Relaxed surfaces of VMg3NiCu (F-43m)

Miller indices refer to the conventional cell with roughly a = 11.7 Å. A slab's termination, or an adsorbate's site, needn't be the most stable one. Unless it was free, the lattice is the bulk crystal's, which may come from another functional.

A (111) slab (8 Cu, 24 Mg, 8 Ni and 8 V atoms, net moment 8.2 μB), relaxed in r2SCAN with the first 20 atoms held:
48
Lattice="8.1823 0 0 4.0669 7.1 0 0 0 27.4429" pbc="T T F"
Ni 8.141 4.719 11.317
Mg 8.161 1.85 11.775
Mg 5.662 6.162 11.775
Mg 10.616 6.153 11.767
Cu 2.741 1.589 11.96
Cu 5.39 1.602 11.95
Cu 4.069 3.881 11.95
Mg 6.58 3.814 13.466
Mg 9.753 3.807 13.46
Mg 8.151 6.57 13.46
V 4.071 2.36 13.977
Mg 1.595 0.924 14.405
Mg 6.549 0.929 14.415
Mg 4.061 5.221 14.415
Ni 4.074 0.877 15.918
Ni 2.786 3.099 15.918
Ni 5.36 3.107 15.912
Mg 8.173 2.901 16.058
Mg 6.58 5.65 16.058
Mg 9.753 5.653 16.066
V 8.114 4.703 7.294
Mg 5.679 3.291 7.742
Mg 4.068 0.436 7.768
Mg 2.4 3.314 7.768
Ni 8.144 3.228 9.254
Ni 6.849 5.462 9.254
Ni 9.433 5.468 9.258
Mg 1.544 0.895 9.368
Mg 6.609 0.894 9.353
Mg 4.06 5.29 9.353
Cu 4.056 2.351 9.785
V 6.156 3.568 10.533
V 10.156 3.566 10.547
V 8.142 7.04 10.547
Cu 12.237 7.093 16.493
V 2.075 1.203 17.275
V 6.081 1.207 17.281
V 4.07 4.677 17.281
Ni 4.08 2.365 17.947
Mg 6.586 3.817 18.454
Mg 9.733 3.816 18.474
Mg 8.149 6.549 18.474
Cu 8.163 1.491 18.67
Cu 5.351 6.342 18.67
Cu 10.965 6.355 18.675
Mg 2.459 1.425 20.015
Mg 5.69 1.437 20.021
Mg 4.075 4.223 20.021

A (111) slab (16 Cu, 48 Mg, 16 Ni and 16 V atoms, net moment 16.5 μB), relaxed in r2SCAN with the first 40 atoms held:
96
Lattice="8.1823 0 0 0.0484 14.2001 0 0 0 27.9546" pbc="T T F"
Mg 1.595 0.939 11.775
Mg 6.549 0.947 11.767
Mg 4.094 5.25 11.775
Mg 2.482 8.047 11.767
Mg 5.71 8.039 11.775
Mg 8.209 12.35 11.775
Cu 8.185 3.219 11.95
Cu 1.323 5.498 11.95
Cu 6.856 5.511 11.96
Cu 4.118 10.319 11.95
Cu 2.789 12.611 11.96
Cu 5.439 12.598 11.95
Mg 4.084 0.53 13.46
Mg 2.513 3.286 13.466
Mg 5.686 3.293 13.46
Mg 8.2 7.63 13.46
Mg 1.619 10.393 13.46
Mg 6.628 10.386 13.466
V 8.186 4.74 13.977
V 4.119 11.84 13.977
Mg 8.177 1.879 14.415
Mg 2.482 6.171 14.415
Mg 5.71 6.176 14.405
Mg 4.11 8.979 14.415
Mg 1.643 13.276 14.405
Mg 6.597 13.271 14.415
Ni 1.293 3.993 15.912
Ni 6.901 4.001 15.918
Ni 8.19 6.223 15.918
Ni 2.834 11.101 15.918
Ni 5.409 11.093 15.912
Ni 4.123 13.323 15.918
Mg 5.686 1.447 16.066
Mg 2.513 1.45 16.058
Mg 4.106 4.199 16.058
Mg 1.619 8.547 16.066
Mg 6.628 8.55 16.058
Mg 0.039 11.299 16.058
Cu 0.002 -0.001 16.498
Cu 4.118 7.099 16.498
V 8.143 9.48 7.308
Mg 5.714 10.946 7.743
Mg 6.303 3.648 7.808
Mg 1.877 3.654 7.806
Mg 8.193 6.622 7.769
Mg 2.44 10.929 7.755
Mg 4.104 14.003 7.801
Ni 2.792 1.628 9.339
Mg 8.183 1.832 9.348
Ni 4.097 3.864 9.338
Mg 2.542 6.187 9.35
Ni 1.298 8.739 9.26
Ni 6.896 8.728 9.262
Mg 4.107 8.913 9.336
Ni 8.189 10.977 9.253
Ni 5.372 1.622 9.362
Mg 5.664 6.192 9.36
Mg 1.599 13.316 9.366
Mg 6.649 13.318 9.35
Cu 8.176 4.721 9.766
Cu 4.102 11.867 9.792
V 8.192 7.145 10.537
V 2.025 10.633 10.541
V 6.206 10.631 10.531
V 4.079 0.067 10.558
V 2.098 3.527 10.559
V 6.087 3.533 10.555
Ni 8.196 9.477 11.327
Ni 4.085 2.373 11.384
V 8.187 2.421 17.278
V 2.024 5.899 17.266
V 6.203 5.891 17.259
V 4.117 9.513 17.268
V 2.133 12.991 17.274
V 6.134 12.995 17.28
Ni 0.016 4.733 17.975
Ni 4.135 11.832 17.961
Mg 4.082 0.552 18.471
Mg 2.521 3.277 18.453
Mg 5.672 3.267 18.472
Mg 8.202 7.652 18.47
Mg 1.595 10.394 18.469
Mg 6.632 10.39 18.452
Cu 6.9 0.744 18.67
Cu 1.288 0.751 18.665
Cu 4.113 5.578 18.685
Cu 2.783 7.875 18.692
Cu 5.435 7.866 18.677
Cu 8.216 12.711 18.667
Mg 0.019 2.836 20.019
Mg 2.5 12.792 20.023
Mg 5.748 12.79 20.014
Mg 1.608 5.64 20.056
Mg 6.631 5.627 20.073
Mg 4.108 10.03 20.056
V 4.135 7.109 20.711

A (100) slab (8 Cu, 24 Mg, 8 Ni and 8 V atoms, net moment 6.1 μB), relaxed in r2SCAN with the first 19 atoms held:
48
Lattice="8.1823 0 0 0 8.2065 0 0 0 25.6075" pbc="T T F"
Mg 2.482 1.623 11.114
Mg 5.71 1.612 11.112
Mg 2.482 6.584 11.114
Mg 5.71 6.595 11.112
Mg 0.017 0 11.752
Ni 0.007 2.819 12.025
Ni 0.007 5.388 12.025
V 2.021 4.103 12.533
V 6.213 4.103 12.519
Cu 4.118 2.786 13.074
Cu 4.118 5.42 13.074
Mg 4.11 0 13.406
Mg 1.619 1.597 14.007
Mg 6.628 1.588 14.005
Mg 1.619 6.61 14.007
Mg 6.628 6.618 14.005
Mg 0.027 4.103 14.63
Cu 5.439 4.103 14.934
Cu 2.789 4.103 14.951
Cu 0.013 1.316 7.467
Cu 0.013 6.89 7.467
Mg 0.005 4.103 7.636
Mg 2.484 2.496 8.237
Mg 5.732 2.493 8.23
Mg 2.484 5.711 8.237
Mg 5.732 5.713 8.23
Mg 4.103 0 8.954
Cu 1.369 0 9.12
Cu 6.84 0 9.127
V 0.02 2.119 9.689
V 0.02 6.087 9.689
Ni 6.921 4.103 10.241
Ni 1.297 4.103 10.255
Mg 4.109 4.103 10.43
V 4.114 2.027 15.485
V 4.114 6.179 15.485
Ni 2.774 0 15.962
Ni 5.433 0 15.95
Mg 0.016 0 16.234
Mg 1.642 2.489 16.937
Mg 6.575 2.478 16.944
Mg 1.642 5.718 16.937
Mg 6.575 5.729 16.944
Ni 4.112 1.267 17.64
Mg 4.128 4.103 17.597
Ni 4.112 6.939 17.64
V 2.152 0 18.305
V 6.106 0 18.359

A (331) slab (16 Cu, 48 Mg, 16 Ni and 16 V atoms, net moment 18.2 μB), relaxed in r2SCAN with the first 41 atoms held:
96
Lattice="8.2065 0 0 4.1033 17.8413 0 0 0 25.996" pbc="T T F"
Mg 8.207 16.566 10.831
Ni 5.388 16.833 10.78
Ni 11.025 16.833 10.78
Mg 1.623 4.109 11.231
Mg 6.584 4.109 11.231
V 6.114 14.563 11.308
V 10.299 14.563 11.308
V 4.103 5.595 11.361
Mg 6.61 7.122 11.421
Mg 9.803 7.122 11.421
Mg 4.103 12.536 11.787
Mg 2.515 1.273 11.855
Mg 5.692 1.273 11.855
Cu 6.889 12.212 11.853
Cu 9.524 12.212 11.853
Ni 4.103 15.356 12.443
Mg 8.207 9.661 12.455
Ni 4.103 3.488 12.595
V 4.103 17.761 12.595
Cu 8.207 14.339 12.725
Cu 8.207 2.447 12.805
Mg 4.103 8.088 12.831
Ni 2.819 5.554 13.437
Ni 5.388 5.554 13.437
Mg 6.595 16.502 13.401
Mg 9.818 16.502 13.401
Mg 8.207 5.286 13.489
Mg 2.48 10.67 13.889
Mg 5.726 10.67 13.889
V 2.092 3.283 13.966
V 6.114 3.283 13.966
V 8.207 12.157 14.018
Mg 5.7 13.683 14.078
Mg 10.713 13.683 14.078
Mg 4.103 1.257 14.444
Cu 1.317 0.932 14.511
Cu 6.889 0.932 14.511
Mg 6.618 7.835 14.512
Mg 9.795 7.835 14.512
Ni 4.103 4.077 15.101
Mg 4.103 16.223 15.112
Mg 8.207 12.55 7.51
Ni 8.207 8.305 7.592
Cu 4.103 7.109 7.703
Mg 4.103 9.946 7.999
Ni 6.921 10.314 8.294
Ni 9.492 10.314 8.294
Mg 6.596 15.347 8.574
Mg 9.817 15.347 8.574
V 2.004 8.034 8.67
V 6.203 8.034 8.67
V 4.103 16.856 8.663
Mg 2.553 0.531 8.845
Mg 5.653 0.531 8.845
Mg 8.207 5.953 8.921
Mg 5.659 12.553 9.168
Mg 10.754 12.553 9.168
Cu 2.818 5.681 9.264
Cu 5.389 5.681 9.264
Mg 4.103 3.19 9.729
Ni 8.207 8.784 9.911
V 8.207 11.232 9.95
Ni 4.103 14.766 9.983
Mg 8.207 1.531 10.144
Cu 4.103 7.831 10.129
Cu 8.207 13.748 10.135
Mg 2.519 9.978 10.728
Mg 5.687 9.978 10.728
Ni 8.207 10.06 15.163
V 4.103 6.496 15.274
Cu 8.207 3.061 15.409
Cu 4.103 9.033 15.382
Mg 8.207 14.655 15.53
Mg 1.569 5.265 16.093
Mg 6.637 5.265 16.093
Ni 6.907 12.158 16.065
Ni 9.507 12.158 16.065
Mg 4.103 11.811 16.175
Mg 6.68 17.231 16.532
Mg 9.733 17.231 16.532
V 6.227 9.825 16.561
V 10.186 9.825 16.561
V 8.207 0.85 16.739
Mg 2.541 2.462 16.69
Mg 5.665 2.462 16.69
Cu 2.812 7.517 17.128
Cu 5.395 7.517 17.128
Mg 5.665 14.302 17.175
Mg 10.748 14.302 17.175
Mg 8.207 7.939 17.368
Ni 8.207 10.711 17.548
Mg 4.103 5.088 17.668
Cu 4.103 9.538 17.893
V 8.207 13.064 17.97
Mg 5.859 11.448 18.735
Mg 10.554 11.448 18.735

A (311) slab (12 Cu, 36 Mg, 12 Ni and 12 V atoms, net moment 14.2 μB), relaxed in r2SCAN with the first 30 atoms held:
72
Lattice="8.1823 0 0 4.0669 13.6053 0 0 0 24.9479" pbc="T T F"
Cu 4.069 7.77 10.678
Mg 8.151 10.854 10.668
Mg 5.662 12.585 10.775
Mg 10.616 12.594 10.782
Ni 2.786 1.617 11.021
Ni 5.36 1.621 11.013
Mg 8.173 1.514 11.241
V 4.071 3.658 11.409
Mg 8.161 5.916 11.524
Cu 2.741 5.779 11.814
Cu 5.39 5.786 11.8
Mg 9.753 8.449 12.028
Mg 6.58 8.457 12.03
Ni 8.141 13.288 12.115
Mg 4.061 10.15 12.164
Mg 1.595 3.488 12.897
Mg 6.549 3.477 12.895
V 2.097 0.634 13.11
V 6.088 0.628 13.122
Cu 4.069 12.812 13.051
Ni 4.074 2.007 13.209
V 4.071 7.443 13.191
Mg 6.58 11.332 13.383
Mg 9.753 11.338 13.388
Cu 8.185 1.59 14.173
Mg 4.084 4.674 14.163
Mg 6.549 6.414 14.277
Mg 9.777 6.405 14.27
Ni 2.786 9.043 14.516
Ni 5.36 9.047 14.508
Mg 2.21 5.204 7.341
Mg 5.932 5.195 7.329
Mg 4.081 7.635 7.697
Ni 6.88 7.68 7.716
Ni 9.461 7.708 7.751
V 8.146 9.806 7.876
Mg 4.06 11.985 8.075
Cu 6.827 11.971 8.406
Cu 9.462 11.967 8.412
Mg 1.605 0.99 8.52
Mg 6.553 0.996 8.513
Mg 4.075 2.781 8.637
Ni 8.163 5.847 8.786
Mg 5.675 9.642 9.313
Mg 10.633 9.642 9.326
Cu 4.066 5.375 9.56
V 6.152 6.808 9.611
V 10.175 6.8 9.619
V 4.08 0.041 9.666
Ni 8.153 8.218 9.802
Mg 1.547 3.878 9.89
Mg 6.608 3.882 9.889
Mg 8.165 8.931 14.732
V 4.067 11.113 14.895
Mg 8.155 13.307 15.04
Cu 5.385 13.245 15.321
Cu 10.919 13.234 15.317
Mg 2.519 2.283 15.503
Mg 5.665 2.253 15.514
Mg 8.169 4.048 15.624
Ni 4.058 7.081 15.602
Mg 6.552 10.892 16.407
Mg 9.757 10.901 16.424
Cu 8.168 6.626 16.514
V 6.01 8.038 16.645
Ni 4.085 9.499 16.557
V 8.158 1.314 16.744
V 10.317 8.068 16.65
Mg 2.506 5.237 16.834
Mg 5.632 5.203 16.826
Cu 8.157 8.999 17.411
Mg 4.06 12.037 17.505
